Relaxed crystal structures

Ag2InGaSe4 (I-4), relaxed in r2SCAN+rVV10:
{"group": "I-4", "cell": {"a": 6.052, "c": 11.385}, "sites": [["Ag", "2a", 0, 0, 0], ["Ag", "2c", 0, 0.5, 0.25], ["In", "2b", 0, 0, 0.5], ["Ga", "2d", 0, 0.5, 0.75], ["Se", "8g", 0.2316, 0.2641, 0.6311]]}

Li2InGaSe4 (I-4), relaxed in r2SCAN+rVV10:
{"group": "I-4", "cell": {"a": 5.896, "c": 11.254}, "sites": [["Li", "2a", 0, 0, 0], ["Li", "2c", 0, 0.5, 0.25], ["In", "2b", 0, 0, 0.5], ["Ga", "2d", 0, 0.5, 0.75], ["Se", "8g", 0.246, 0.2655, 0.6308]]}

MgInGaSe4 (I-4), relaxed in r2SCAN+rVV10:
{"group": "I-4", "cell": {"a": 5.706, "c": 11.347}, "sites": [["Mg", "2a", 0, 0, 0], ["Ga", "2b", 0, 0, 0.5], ["In", "2d", 0, 0.5, 0.75], ["Se", "8g", 0.2608, 0.2145, 0.6289]]}

ZnInGaS4 (I-4), relaxed in r2SCAN+rVV10:
{"group": "I-4", "cell": {"a": 5.294, "c": 10.986}, "sites": [["Zn", "2a", 0, 0, 0], ["Ga", "2b", 0, 0, 0.5], ["In", "2d", 0, 0.5, 0.75], ["S", "8g", 0.2673, 0.2234, 0.6232]]}

InGaS3 (Cmc21), relaxed in r2SCAN+rVV10:
{"group": "Cmc2_1", "cell": {"a": 3.766, "b": 19.223, "c": 6.16}, "sites": [["In", "4a", 0, 0.6667, 0.237], ["Ga", "4a", 0, 0.1144, 0.6817], ["S", "4a", 0, 0.5646, 0.5306], ["S", "4a", 0, 0.103, 0.0424], ["S", "4a", 0, 0.2203, 0.4967]]}

InGaS3 (P61), relaxed in r2SCAN+rVV10:
{"group": "P6_1", "cell": {"a": 6.714, "c": 17.928}, "sites": [["In", "6a", 0.328, 0.3356, 0], ["Ga", "6a", 0.0125, 0.685, 0.0274], ["S", "6a", 0.3446, 0.9737, -0.0181], ["S", "6a", 0.9533, 0.3235, 0.0166], ["S", "6a", 0.7038, 0.7155, -0.011]]}

InGaS3 (Cc), relaxed in r2SCAN+rVV10:
{"group": "Cc", "cell": {"a": 11.559, "b": 6.668, "c": 7.235, "beta": 121.03}, "sites": [["In", "4a", 0.125, 0.1061, 0.375], ["Ga", "4a", 0.4687, 0.0705, 0.3809], ["S", "4a", -0.0184, 0.0956, -0.0242], ["S", "4a", 0.34, 0.0854, 0.0045], ["S", "4a", 0.6694, 0.0701, 0.0401]]}

InGaS3 (Pnnm), relaxed in r2SCAN+rVV10:
{"group": "Pnnm", "cell": {"a": 6.164, "b": 19.253, "c": 3.765}, "sites": [["In", "4g", 0.4564, 0.3335, 0], ["Ga", "4g", 0.4011, 0.1152, 0], ["S", "4g", 0.7517, 0.4352, 0], ["S", "4g", 0.7617, 0.1031, 0], ["S", "4g", 0.2152, 0.2206, 0]]}
